Relaxed surfaces of Mg2TiO4 (Pnma)

Miller indices refer to the conventional cell with roughly a = 10.4 Å, b = 6.0 Å, c = 5.0 Å. A slab's termination, or an adsorbate's site, needn't be the most stable one. Unless it was free, the lattice is the bulk crystal's, which may come from another functional.

A (100) slab (8 Mg, 16 O and 4 Ti atoms), relaxed in r2SCAN:
28
Lattice="5.0428 0 0 0 6.0427 0 0 0 24.4739" pbc="T T F"
Mg 2.696 1.511 7.788
O 3.684 3.069 7.94
O 3.684 5.995 7.94
Ti 2.882 4.532 8.63
O 1.105 4.532 8.851
O 1.321 1.511 9.111
Mg 0.002 3.047 9.647
Mg 0.002 6.017 9.647
O 3.687 4.532 10.286
O 3.998 1.511 10.566
Ti 2.181 1.511 10.767
O 1.282 0.101 11.437
O 1.282 2.921 11.437
Mg 2.445 4.532 11.965
Mg 4.966 1.511 12.509
O 3.804 3.122 13.037
O 3.804 5.942 13.037
Ti 4.703 4.532 13.707
O 1.476 4.532 13.908
O 1.166 1.511 14.188
Mg 2.523 0.026 14.827
Mg 2.523 2.995 14.827
O 3.843 4.532 15.363
O 3.626 1.511 15.623
Ti 0.361 1.511 15.844
O 1.163 0.048 16.533
O 1.163 2.974 16.533
Mg 0.174 4.532 16.686

A (201) slab (24 Mg, 48 O and 12 Ti atoms), relaxed in r2SCAN with the first 34 atoms held:
84
Lattice="6.0427 0 0 0 14.3802 0 0 0 26.3629" pbc="T T F"
Mg 4.532 3.466 11.176
O 1.511 1.357 11.318
Mg 0 0 11.384
Mg 3.021 0 11.384
O 4.532 13.023 11.45
Mg 1.511 10.914 11.593
O 1.511 5.947 11.747
O 4.532 5.466 11.824
O 1.511 12.955 11.933
Ti 1.511 7.685 12.305
Ti 4.532 11.683 12.702
O 3.12 10.555 12.842
O 5.944 10.555 12.842
O 3.12 3.281 12.927
O 5.944 3.281 12.927
Mg 4.532 8.806 13.056
Mg 0 5.422 13.181
Mg 3.021 5.422 13.181
Mg 1.511 2.037 13.307
O 0.099 7.563 13.436
O 2.923 7.563 13.436
O 0.099 0.289 13.521
O 2.923 0.289 13.521
Ti 1.511 13.541 13.661
Ti 4.532 3.159 14.058
O 4.532 12.269 14.43
O 1.511 5.378 14.539
O 4.532 4.896 14.616
Mg 4.532 14.31 14.77
O 1.511 12.2 14.913
O 4.532 9.487 15.045
Mg 0 10.843 14.979
Mg 3.021 10.843 14.979
Mg 1.511 7.377 15.187
O 1.51 12.494 7.417
O 1.511 4.624 7.631
O 4.532 2.291 7.787
Mg 0.103 3.398 7.871
Mg 2.919 3.397 7.87
O 1.511 9.363 8.216
Mg 1.51 14.234 8.228
O 1.51 1.907 8.38
Ti 1.516 11.134 8.555
Ti 4.532 0.927 9.091
O 3.194 14.095 9.234
O 5.869 14.094 9.234
Mg 1.512 5.703 9.33
O 3.083 6.895 9.4
O 5.984 6.895 9.4
Mg 0.106 8.928 9.637
Mg 2.921 8.927 9.636
Mg 4.54 12.327 9.581
O 0.053 11.084 9.724
O 2.989 11.078 9.711
O 0.047 3.717 9.899
O 2.975 3.717 9.898
Ti 1.511 2.695 10.091
Ti 4.534 6.727 10.431
O 4.532 1.407 10.841
O 4.536 8.531 10.92
O 1.514 8.993 11.018
O 4.649 1.884 15.344
O 1.624 2.39 15.504
O 1.612 9.475 15.517
Ti 1.613 4.211 15.989
O 3.246 7 16.245
Mg 4.615 5.379 16.531
Ti 4.44 8.271 16.504
O 3.313 14.245 16.545
O 5.907 7.24 16.573
Mg 0.005 2.03 16.74
Mg 1.766 13.1 16.709
O 0.171 14.207 16.713
Mg 3.268 2.034 16.761
O 0.1 4.086 16.93
O 3.115 4.064 16.966
O 2.654 11.403 17.119
Ti 1.739 9.831 17.278
O 0.018 10.345 17.524
Ti 4.708 14.155 17.798
O 3.423 9.147 17.96
O 4.662 1.544 18.162
Mg 4.336 10.966 18.225
O 4.577 12.759 18.873

A (121) slab (40 Mg, 80 O and 20 Ti atoms), relaxed in r2SCAN:
140
Lattice="11.4237 0 0 -4.4522 10.8817 0 0 0 27.4604" pbc="T T F"
O 1.063 8.037 7.418
O -0.733 3.48 7.631
O 1.429 1.119 7.683
O 8.19 1.68 8.027
O -1.398 6.519 8.001
O 6.256 6.94 8.182
Ti 0.286 2.243 8.447
Mg 8.11 6.212 8.364
O 7.468 4.309 8.468
Mg 2.432 7.155 8.518
Ti -0.235 7.802 8.542
Mg -0.088 5.036 8.708
Mg 5.643 5.113 8.745
O 5.767 10.067 8.654
Mg 3.722 10.681 8.742
Ti 6.713 2.313 8.837
Mg -2.254 10.685 8.785
Mg 9.154 3.247 8.873
O 3.563 5.592 9.046
Ti 5.452 8.372 9.039
O 3.587 8.595 9.031
O 5.052 3.206 9.061
O 6.292 0.587 9.388
O 1.257 3.551 9.392
O -0.989 9.298 9.431
Mg 3.144 3.054 9.481
O 0.799 6.671 9.651
O 10.674 1.807 9.932
O 3.185 1.137 9.998
O -1.346 4.536 10.204
O 8.243 7.004 10.258
O -3.365 10.39 10.498
Mg 0.324 10.683 10.538
O 7.478 2.727 10.604
Mg 6.05 10.773 10.634
Ti 3.801 5.52 10.844
O 4.016 10.733 10.769
O 5.607 5.423 10.863
O 5.591 8.381 10.863
Mg 0.02 3.319 11.143
Mg -2.211 8.744 11.143
Ti -2.114 5.882 11.176
Mg 3.581 8.832 11.196
Mg 5.519 3.339 11.265
Ti 2.128 0.705 11.4
O 3.514 3.794 11.402
Ti 7.344 1.103 11.458
O 1.403 9.177 11.496
Mg 0.956 6.901 11.713
O 3.061 6.927 11.728
O 5.525 1.255 11.796
Mg 6.656 6.944 11.816
O -1.053 7.166 11.941
O 1.29 2.104 12.237
O -1.288 10.367 12.221
O 0.888 4.93 12.349
O 8.262 5.497 12.594
O 7.934 8.343 12.73
O 6.104 10.873 12.744
O -1.225 3.31 12.978
O 7.822 1.42 13.206
Mg 2.516 3.462 13.241
O 6.096 3.624 13.165
Mg 8.172 3.554 13.25
O 3.443 9.232 13.329
Ti 1.612 9.252 13.3
O 5.604 6.687 13.605
Mg 0 1.678 13.73
Mg 5.712 1.678 13.73
Mg -2.226 7.119 13.73
Mg 3.486 7.119 13.73
Ti 7.109 9.69 13.673
Ti -0.138 4.547 13.788
O 1.367 7.55 13.856
O 3.528 5.005 14.131
Ti 5.359 4.985 14.16
Mg -1.2 10.683 14.211
Mg 4.455 10.776 14.219
O 3.601 1.936 14.254
O 0.875 10.613 14.295
O 1.225 0.046 14.482
O 0.867 3.364 14.716
O -0.963 5.894 14.731
O -1.291 8.74 14.866
O 6.084 9.307 15.112
O 10.134 1.252 15.224
O 8.259 3.87 15.239
O 8.024 7.071 15.519
Mg 0.316 7.293 15.644
O 5.899 2.1 15.665
O 3.91 7.31 15.733
Mg 6.016 7.337 15.747
Ti 4.08 2.253 16.002
O 5.569 5.06 15.964
Ti 9.295 2.65 16.061
O 3.457 10.444 16.059
Mg 5.905 0.017 16.195
Mg 11.403 0.037 16.317
Mg 3.39 5.406 16.265
Mg -2.242 5.493 16.317
Ti -2.338 8.355 16.284
O 1.381 5.856 16.597
Ti 3.171 8.717 16.617
O 1.365 8.814 16.598
O 2.956 3.504 16.692
Mg 0.922 3.465 16.826
O 3.946 0.629 16.857
Mg 6.647 3.554 16.922
O -1.087 3.847 16.962
O -1.272 7.233 17.203
O -3.107 9.701 17.256
O 0.75 1.548 17.529
O 8.239 2.219 17.463
O 6.172 7.567 17.81
Mg 8.28 0.301 17.98
O 7.96 4.939 18.03
O 5.132 2.769 18.073
O 5.714 10.686 18.068
O 6.372 0.149 18.4
O 3.385 5.642 18.43
Ti 1.52 5.865 18.421
O 3.409 8.645 18.415
Mg 2.27 0.109 18.588
Ti 4.711 1.042 18.623
Mg 3.249 3.557 18.719
Mg 9.226 3.552 18.676
Mg 1.329 9.124 18.716
O 1.204 4.171 18.806
Mg 7.059 9.201 18.753
Ti 7.206 6.435 18.918
Mg 4.54 7.082 18.942
Ti -0.286 1.113 19.014
O -0.497 9.928 18.992
Mg -1.138 8.025 19.096
O 0.716 7.297 19.278
O 3.234 1.675 19.434
O -3.054 7.718 19.459
O 9.995 2.236 19.778
O -3.719 10.757 19.829
O 5.909 6.2 20.043
